Relaxed structures from a DFT study of cyclo[CH(SiCl)CHCHCHCH] adsorbed on Si-terminated TiSi(210) (axes b < c < a)

They can include metastable forms and reference structures, such as a clean host or a free molecule. Learned potentials proposed many of the starting structures, and made any amorphous part.

A slab (C5ClH5Si33Ti32), relaxed in rev-vdW-DF2 with the first 36 atoms held:
76
Lattice="10.9641 0 0 -4.5495 8.8918 0 0 0 25" pbc="T T F"
Si -0.157 1.901 6
Si 4.657 3.206 6
Si -2.432 6.347 6
Si 2.382 7.652 6
Ti 2.087 3.151 6.142
Ti 6.984 4.295 6.142
Ti -0.188 7.597 6.142
Ti 4.709 8.741 6.142
Ti 1.447 0.019 6.636
Ti 6.344 1.162 6.636
Ti -0.828 4.465 6.636
Ti 4.069 5.608 6.636
Si 3.774 1.107 6.778
Si 8.588 2.413 6.778
Si 1.499 5.553 6.778
Si 6.313 6.859 6.778
Si 8.401 0.67 8.426
Si 2.251 1.975 8.426
Si 6.126 5.116 8.426
Si -0.024 6.421 8.426
Ti -0.319 1.92 8.568
Ti 4.578 3.064 8.568
Ti -2.594 6.366 8.568
Ti 2.303 7.51 8.568
Ti 7.73 3.234 9.062
Ti 1.663 4.377 9.062
Ti 5.455 7.68 9.062
Ti -0.612 8.823 9.062
Si 6.182 1.181 9.204
Si -0.907 4.322 9.204
Si 3.907 5.627 9.204
Si -3.182 8.768 9.204
Si -0.155 0.744 10.852
Si 3.72 3.885 10.852
Si -2.43 5.19 10.852
Si 1.445 8.331 10.852
Ti 8.233 0.695 11.041
Ti 2.171 1.83 11.041
Ti 5.952 5.147 11.029
Ti -0.104 6.271 11.031
Ti 5.323 1.997 11.505
Ti -0.749 3.145 11.507
Ti 3.058 6.448 11.488
Ti -3.019 7.585 11.508
Si 7.62 3.138 11.617
Si -0.757 8.797 11.615
Si 1.508 4.363 11.662
Si 5.362 7.573 11.666
Ti -2.474 5.073 13.344
Ti 1.31 8.415 13.343
Ti -0.191 0.641 13.355
Ti 3.59 3.905 13.376
Si 1.304 2.725 13.525
Si 6.185 3.929 13.468
Si -0.952 7.17 13.487
Si 3.934 8.422 13.515
Ti 2.95 0.828 13.761
Ti 7.85 1.924 13.77
Ti 0.646 5.257 13.914
Ti 5.589 6.359 13.938
Si 2.881 6.404 14.039
Si 5.248 1.852 14.179
Si -0.947 3.154 14.174
Si -3.175 7.647 14.178
Si 3.624 4.845 15.657
H -0.762 6.097 16.283
Cl 5.517 5.856 16.431
H 0.692 3.88 16.541
C 0.297 6.055 16.54
C 1.053 4.903 16.635
C 1.096 7.182 16.976
H 0.767 8.221 16.959
C 2.406 5.27 17.14
C 2.325 6.732 17.363
H 3.16 7.339 17.711
H 2.775 4.662 17.983

A slab (C5ClH5Si33Ti32), relaxed in rev-vdW-DF2 with the first 36 atoms held:
76
Lattice="10.9641 0 0 -4.5495 8.8918 0 0 0 25" pbc="T T F"
Si -0.157 1.901 6
Si 4.657 3.206 6
Si -2.432 6.347 6
Si 2.382 7.652 6
Ti 2.087 3.151 6.142
Ti 6.984 4.295 6.142
Ti -0.188 7.597 6.142
Ti 4.709 8.741 6.142
Ti 1.447 0.019 6.636
Ti 6.344 1.162 6.636
Ti -0.828 4.465 6.636
Ti 4.069 5.608 6.636
Si 3.774 1.107 6.778
Si 8.588 2.413 6.778
Si 1.499 5.553 6.778
Si 6.313 6.859 6.778
Si 8.401 0.67 8.426
Si 2.251 1.975 8.426
Si 6.126 5.116 8.426
Si -0.024 6.421 8.426
Ti -0.319 1.92 8.568
Ti 4.578 3.064 8.568
Ti -2.594 6.366 8.568
Ti 2.303 7.51 8.568
Ti 7.73 3.234 9.062
Ti 1.663 4.377 9.062
Ti 5.455 7.68 9.062
Ti -0.612 8.823 9.062
Si 6.182 1.181 9.204
Si -0.907 4.322 9.204
Si 3.907 5.627 9.204
Si -3.182 8.768 9.204
Si -0.155 0.744 10.852
Si 3.72 3.885 10.852
Si -2.43 5.19 10.852
Si 1.445 8.331 10.852
Ti 8.233 0.695 11.041
Ti 2.171 1.829 11.04
Ti 5.952 5.147 11.029
Ti -0.104 6.27 11.031
Ti 5.323 1.997 11.505
Ti -0.749 3.145 11.507
Ti 3.057 6.448 11.489
Ti -3.019 7.585 11.508
Si 7.62 3.138 11.617
Si -0.757 8.796 11.615
Si 1.508 4.362 11.662
Si 5.362 7.573 11.666
Ti -2.474 5.072 13.344
Ti 1.31 8.414 13.343
Ti -0.191 0.64 13.355
Ti 3.59 3.904 13.376
Si 1.304 2.724 13.523
Si 6.186 3.928 13.468
Si -0.951 7.169 13.489
Si 3.934 8.421 13.514
Ti 2.95 0.827 13.762
Ti 7.85 1.922 13.769
Ti 0.646 5.254 13.914
Ti 5.59 6.359 13.936
Si 2.88 6.402 14.041
Si 5.248 1.851 14.179
Si -0.947 3.152 14.174
Si -3.175 7.647 14.178
Si 3.631 4.843 15.655
H -0.765 6.036 16.286
Cl 5.52 5.859 16.431
H 0.726 3.843 16.546
C 0.296 6.012 16.542
C 1.069 4.872 16.643
C 1.077 7.152 16.975
H 0.732 8.186 16.953
C 2.416 5.261 17.145
C 2.314 6.723 17.362
H 3.139 7.343 17.707
H 2.797 4.663 17.989

A slab (C5ClH5Si33Ti32), relaxed in rev-vdW-DF2 with the first 36 atoms held:
76
Lattice="10.9641 0 0 -4.5495 8.8918 0 0 0 25" pbc="T T F"
Si -0.157 1.901 6
Si 4.657 3.206 6
Si -2.432 6.347 6
Si 2.382 7.652 6
Ti 2.087 3.151 6.142
Ti 6.984 4.295 6.142
Ti -0.188 7.597 6.142
Ti 4.709 8.741 6.142
Ti 1.447 0.019 6.636
Ti 6.344 1.162 6.636
Ti -0.828 4.465 6.636
Ti 4.069 5.608 6.636
Si 3.774 1.107 6.778
Si 8.588 2.413 6.778
Si 1.499 5.553 6.778
Si 6.313 6.859 6.778
Si 8.401 0.67 8.426
Si 2.251 1.975 8.426
Si 6.126 5.116 8.426
Si -0.024 6.421 8.426
Ti -0.319 1.92 8.568
Ti 4.578 3.064 8.568
Ti -2.594 6.366 8.568
Ti 2.303 7.51 8.568
Ti 7.73 3.234 9.062
Ti 1.663 4.377 9.062
Ti 5.455 7.68 9.062
Ti -0.612 8.823 9.062
Si 6.182 1.181 9.204
Si -0.907 4.322 9.204
Si 3.907 5.627 9.204
Si -3.182 8.768 9.204
Si -0.155 0.744 10.852
Si 3.72 3.885 10.852
Si -2.43 5.19 10.852
Si 1.445 8.331 10.852
Ti 8.228 0.691 11.034
Ti 2.168 1.83 11.042
Ti 5.966 5.127 11.043
Ti -0.097 6.267 11.03
Ti 5.323 2.017 11.491
Ti -0.736 3.146 11.515
Ti 3.043 6.45 11.529
Ti -3.019 7.588 11.506
Si 5.358 7.574 11.61
Si -0.755 8.799 11.613
Si 7.642 3.112 11.682
Si 1.516 4.362 11.675
Ti -0.194 0.619 13.347
Ti 3.617 3.857 13.345
Ti 1.306 8.375 13.315
Ti -2.473 5.08 13.355
Si 3.926 8.35 13.448
Si 1.309 2.724 13.533
Si 6.196 3.901 13.532
Si -0.958 7.159 13.459
Ti 5.671 6.355 13.746
Ti 2.935 0.828 13.761
Ti 7.853 1.852 13.941
Ti 0.688 5.28 13.947
Si 5.215 1.833 14.158
Si -0.93 3.174 14.181
Si 3.14 6.203 14.212
Si -3.166 7.632 14.203
Si 1.759 7.647 15.582
H 9.178 0.284 16.351
H 8.079 2.717 16.433
Cl 0.573 5.947 16.478
C 8.155 0.522 16.634
C 7.575 1.776 16.674
C 2.637 8.431 17.162
C 6.26 1.666 17.272
H 5.57 2.496 17.412
C 6.037 0.362 17.621
H 3.013 7.614 17.791
H 0.589 8.848 18.084

A slab (C5ClH5Si33Ti32), relaxed in rev-vdW-DF2 with the first 36 atoms held:
76
Lattice="10.9641 0 0 -4.5495 8.8918 0 0 0 25" pbc="T T F"
Si -0.157 1.901 6
Si 4.657 3.206 6
Si -2.432 6.347 6
Si 2.382 7.652 6
Ti 2.087 3.151 6.142
Ti 6.984 4.295 6.142
Ti -0.188 7.597 6.142
Ti 4.709 8.741 6.142
Ti 1.447 0.019 6.636
Ti 6.344 1.162 6.636
Ti -0.828 4.465 6.636
Ti 4.069 5.608 6.636
Si 3.774 1.107 6.778
Si 8.588 2.413 6.778
Si 1.499 5.553 6.778
Si 6.313 6.859 6.778
Si 8.401 0.67 8.426
Si 2.251 1.975 8.426
Si 6.126 5.116 8.426
Si -0.024 6.421 8.426
Ti -0.319 1.92 8.568
Ti 4.578 3.064 8.568
Ti -2.594 6.366 8.568
Ti 2.303 7.51 8.568
Ti 7.73 3.234 9.062
Ti 1.663 4.377 9.062
Ti 5.455 7.68 9.062
Ti -0.612 8.823 9.062
Si 6.182 1.181 9.204
Si -0.907 4.322 9.204
Si 3.907 5.627 9.204
Si -3.182 8.768 9.204
Si -0.155 0.744 10.852
Si 3.72 3.885 10.852
Si -2.43 5.19 10.852
Si 1.445 8.331 10.852
Ti 2.169 1.825 11.027
Ti 5.956 5.13 11.023
Ti -0.095 6.269 11.031
Ti 8.227 0.691 11.051
Ti 5.314 2.018 11.49
Ti -0.756 3.137 11.511
Ti 3.079 6.452 11.513
Ti -2.997 7.59 11.473
Si 1.513 4.339 11.607
Si -0.749 8.806 11.613
Si 7.614 3.141 11.664
Si 5.395 7.546 11.672
Ti 3.551 3.862 13.31
Ti -0.233 0.639 13.376
Ti -2.486 5.091 13.353
Ti 1.295 8.39 13.442
Si 3.888 8.402 13.388
Si 1.281 2.718 13.522
Si 6.148 3.988 13.52
Si -0.967 7.176 13.484
Ti 0.595 5.232 13.725
Ti 2.91 0.821 13.752
Ti 7.842 1.933 13.887
Si 5.158 1.903 14.114
Si 2.873 6.244 14.141
Ti 5.497 6.437 14.098
Si -3.174 7.64 14.095
Si -0.942 3.196 14.191
Si 2.491 8.66 15.6
C 3.83 6.17 16.031
C 5.21 5.628 16.221
C 5.339 7.929 16.215
H 10.32 0.035 16.324
Cl 7.656 1.764 16.419
C 6.061 6.735 16.415
H 5.429 4.589 16.461
H 3.052 5.531 16.467
C 3.875 7.64 16.484
H 7.125 6.662 16.634
H 3.685 7.721 17.58
